Relaxed surfaces of Mn3Ge (P42/n)

Miller indices refer to the conventional cell with roughly a = 9.8 Å, c = 4.9 Å. A slab's termination, or an adsorbate's site, needn't be the most stable one. Unless it was free, the lattice is the bulk crystal's, which may come from another functional.

A (100) slab (16 Ge and 48 Mn atoms), relaxed in r2SCAN with the first 28 atoms held:
64
Lattice="9.8555 0 0 -4.9278 9.8255 0 0 0 23.532" pbc="T T F"
Ge 0.193 7.786 9.801
Ge 5.121 7.786 9.801
Mn 1.246 0.346 9.999
Mn 6.174 0.346 9.999
Mn -2.287 7.656 10.281
Mn 2.64 7.656 10.281
Mn 1.135 3.223 10.723
Mn 6.063 3.223 10.723
Mn 3.599 1.413 11
Mn 8.527 1.413 11
Ge -2.657 5.404 11.35
Ge 2.271 5.404 11.35
Mn -0.176 5.884 11.479
Mn 4.751 5.884 11.479
Mn -0.176 8.854 12.053
Mn 4.751 8.854 12.053
Ge -2.657 9.334 12.182
Ge 2.271 9.334 12.182
Mn -1.329 3.5 12.532
Mn 3.599 3.5 12.532
Mn 1.135 1.69 12.809
Mn 6.063 1.69 12.809
Mn -2.287 7.082 13.251
Mn 2.64 7.082 13.251
Mn 1.246 4.567 13.533
Mn 6.174 4.567 13.533
Ge 0.193 6.953 13.731
Ge 5.121 6.953 13.731
Ge -2.302 4.601 7.069
Ge 2.626 4.601 7.069
Mn 0.142 3.993 7.169
Mn 5.069 3.993 7.169
Mn -3.386 8.037 7.702
Mn 1.541 8.037 7.702
Mn -1.079 6.53 8.035
Mn 3.849 6.53 8.035
Mn 2.262 2.299 8.301
Mn 7.19 2.299 8.301
Ge -0.215 1.897 8.59
Ge 4.712 1.897 8.59
Mn -1.368 9.499 8.671
Mn 3.56 9.499 8.671
Mn 1.266 5.491 8.998
Mn 6.194 5.491 8.998
Mn -1.208 4.124 9.695
Mn 3.72 4.124 9.695
Mn 3.72 0.789 13.837
Mn 8.648 0.789 13.837
Mn -3.662 9.248 14.534
Mn 1.266 9.248 14.534
Ge -0.215 3.016 14.942
Ge 4.712 3.016 14.942
Mn -1.368 5.239 14.861
Mn 3.56 5.239 14.861
Mn 2.262 2.614 15.231
Mn 7.19 2.614 15.231
Mn -1.079 8.208 15.497
Mn 3.849 8.208 15.497
Mn 1.541 6.702 15.83
Mn 6.469 6.702 15.83
Mn 0.142 0.92 16.363
Mn 5.069 0.92 16.363
Ge 2.626 0.312 16.463
Ge 7.554 0.312 16.463

A (100) slab with C added as an adsorbate (1 C, 16 Ge and 48 Mn atoms, net moment 0.5 μB), relaxed in r2SCAN with the first 32 atoms held:
65
Lattice="9.8555 0 0 -4.9278 9.8255 0 0 0 23.532" pbc="T T F"
Ge -2.302 4.601 5.819
Ge 2.626 4.601 5.819
Mn 0.142 3.993 5.919
Mn 5.069 3.993 5.919
Mn -3.386 8.037 6.452
Mn 1.541 8.037 6.452
Mn -1.079 6.53 6.785
Mn 3.849 6.53 6.785
Mn 2.262 2.299 7.051
Mn 7.19 2.299 7.051
Ge -0.215 1.897 7.34
Ge 4.712 1.897 7.34
Mn -1.368 9.499 7.421
Mn 3.56 9.499 7.421
Mn 1.266 5.491 7.748
Mn 6.194 5.491 7.748
Mn -1.208 4.124 8.445
Mn 3.72 4.124 8.445
Ge 0.193 7.786 8.551
Ge 5.121 7.786 8.551
Mn 1.246 0.346 8.749
Mn 6.174 0.346 8.749
Mn -2.287 7.656 9.031
Mn 2.64 7.656 9.031
Mn 1.135 3.223 9.473
Mn 6.063 3.223 9.473
Mn 3.599 1.413 9.75
Mn 8.527 1.413 9.75
Ge -2.657 5.404 10.1
Ge 2.271 5.404 10.1
Mn -0.176 5.884 10.229
Mn 4.751 5.884 10.229
Mn -0.191 8.866 10.799
Mn 4.723 8.895 10.803
Ge -2.676 9.351 10.911
Ge 2.258 9.367 10.934
Mn -1.274 3.492 11.309
Mn 3.666 3.482 11.312
Mn 1.108 1.734 11.609
Mn 6.026 1.753 11.603
Mn -2.281 7.103 11.933
Mn 2.617 7.093 11.948
Mn 1.276 4.522 12.292
Mn 6.154 4.565 12.305
Ge 0.189 6.931 12.445
Ge 5.111 6.993 12.414
Mn 3.701 0.746 12.6
Mn 8.614 0.839 12.623
Mn -3.657 9.214 13.295
Mn 1.235 9.199 13.298
Mn 3.61 5.229 13.562
Ge 4.707 2.945 13.686
Ge -0.191 3.001 13.715
Mn -1.276 5.262 13.668
Mn 2.281 2.595 14.045
Mn 7.176 2.771 14.094
C 6.824 4.68 14.186
Mn -1.115 8.157 14.218
Mn 3.818 8.21 14.225
Mn 1.546 6.584 14.52
Mn 6.388 6.565 14.483
Mn 0.158 0.897 15.135
Mn 5.07 0.89 15.12
Ge 2.635 0.27 15.226
Ge 7.561 0.38 15.162

A (100) slab with O added as an adsorbate (16 Ge, 48 Mn and 1 O atoms, net moment 0.3 μB), relaxed in r2SCAN with the first 32 atoms held:
65
Lattice="9.8555 0 0 -4.9278 9.8255 0 0 0 23.532" pbc="T T F"
Ge -2.302 4.601 5.819
Ge 2.626 4.601 5.819
Mn 0.142 3.993 5.919
Mn 5.069 3.993 5.919
Mn -3.386 8.037 6.452
Mn 1.541 8.037 6.452
Mn -1.079 6.53 6.785
Mn 3.849 6.53 6.785
Mn 2.262 2.299 7.051
Mn 7.19 2.299 7.051
Ge -0.215 1.897 7.34
Ge 4.712 1.897 7.34
Mn -1.368 9.499 7.421
Mn 3.56 9.499 7.421
Mn 1.266 5.491 7.748
Mn 6.194 5.491 7.748
Mn -1.208 4.124 8.445
Mn 3.72 4.124 8.445
Ge 0.193 7.786 8.551
Ge 5.121 7.786 8.551
Mn 1.246 0.346 8.749
Mn 6.174 0.346 8.749
Mn -2.287 7.656 9.031
Mn 2.64 7.656 9.031
Mn 1.135 3.223 9.473
Mn 6.063 3.223 9.473
Mn 3.599 1.413 9.75
Mn 8.527 1.413 9.75
Ge -2.657 5.404 10.1
Ge 2.271 5.404 10.1
Mn -0.176 5.884 10.229
Mn 4.751 5.884 10.229
Mn -0.197 8.865 10.806
Mn 4.731 8.863 10.811
Ge 2.249 9.348 10.923
Ge -2.67 9.354 10.92
Mn 3.664 3.481 11.322
Mn -1.301 3.508 11.378
Mn 6.031 1.747 11.594
Mn 1.108 1.754 11.598
Mn -2.335 7.088 11.943
Mn 2.584 7.094 11.939
Mn 1.259 4.532 12.306
Mn 6.169 4.509 12.291
Ge 5.076 6.933 12.442
Ge 0.138 6.942 12.484
Mn 3.72 0.788 12.617
Mn 8.632 0.806 12.577
Mn 1.209 9.25 13.264
Mn -3.695 9.257 13.26
Mn 3.543 5.235 13.587
Ge -0.229 3.017 13.76
Ge 4.704 3.031 13.792
Mn -1.386 5.27 13.823
Mn 2.251 2.627 14.022
Mn 7.173 2.557 14.011
Mn 3.849 8.208 14.19
Mn -1.118 8.072 14.404
Mn 1.586 6.714 14.529
Mn 6.302 6.717 14.565
Mn 0.108 0.889 15.131
Ge 7.518 0.241 15.222
Ge 2.601 0.333 15.18
Mn 5.043 0.875 15.153
O -1.829 6.457 15.268

A (100) slab (16 Ge and 48 Mn atoms), relaxed in r2SCAN with the first 32 atoms held:
64
Lattice="9.8555 0 0 -4.9278 9.8255 0 0 0 23.532" pbc="T T F"
Ge -2.302 4.601 5.819
Ge 2.626 4.601 5.819
Mn 0.142 3.993 5.919
Mn 5.069 3.993 5.919
Mn -3.386 8.037 6.452
Mn 1.541 8.037 6.452
Mn -1.079 6.53 6.785
Mn 3.849 6.53 6.785
Mn 2.262 2.299 7.051
Mn 7.19 2.299 7.051
Ge -0.215 1.897 7.34
Ge 4.712 1.897 7.34
Mn -1.368 9.499 7.421
Mn 3.56 9.499 7.421
Mn 1.266 5.491 7.748
Mn 6.194 5.491 7.748
Mn -1.208 4.124 8.445
Mn 3.72 4.124 8.445
Ge 0.193 7.786 8.551
Ge 5.121 7.786 8.551
Mn 1.246 0.346 8.749
Mn 6.174 0.346 8.749
Mn -2.287 7.656 9.031
Mn 2.64 7.656 9.031
Mn 1.135 3.223 9.473
Mn 6.063 3.223 9.473
Mn 3.599 1.413 9.75
Mn 8.527 1.413 9.75
Ge -2.657 5.404 10.1
Ge 2.271 5.404 10.1
Mn -0.176 5.884 10.229
Mn 4.751 5.884 10.229
Mn -0.192 8.868 10.806
Mn 4.736 8.868 10.806
Ge -2.667 9.354 10.915
Ge 2.261 9.353 10.916
Mn -1.27 3.482 11.326
Mn 3.658 3.485 11.325
Mn 1.111 1.749 11.601
Mn 6.039 1.747 11.6
Mn -2.31 7.098 11.951
Mn 2.618 7.096 11.952
Mn 1.249 4.51 12.29
Mn 6.178 4.511 12.29
Ge 0.183 6.944 12.456
Ge 5.111 6.944 12.456
Mn 3.711 0.799 12.598
Mn 8.638 0.799 12.599
Mn -3.671 9.254 13.265
Mn 1.257 9.251 13.268
Mn -1.384 5.252 13.608
Mn 3.545 5.25 13.609
Ge -0.229 3.034 13.776
Ge 4.7 3.032 13.772
Mn 2.252 2.608 14.031
Mn 7.179 2.604 14.028
Mn -1.085 8.198 14.215
Mn 3.843 8.201 14.215
Mn 1.527 6.721 14.56
Mn 6.453 6.728 14.562
Mn 0.129 0.89 15.126
Mn 5.058 0.893 15.127
Ge 2.612 0.276 15.217
Ge 7.539 0.277 15.219
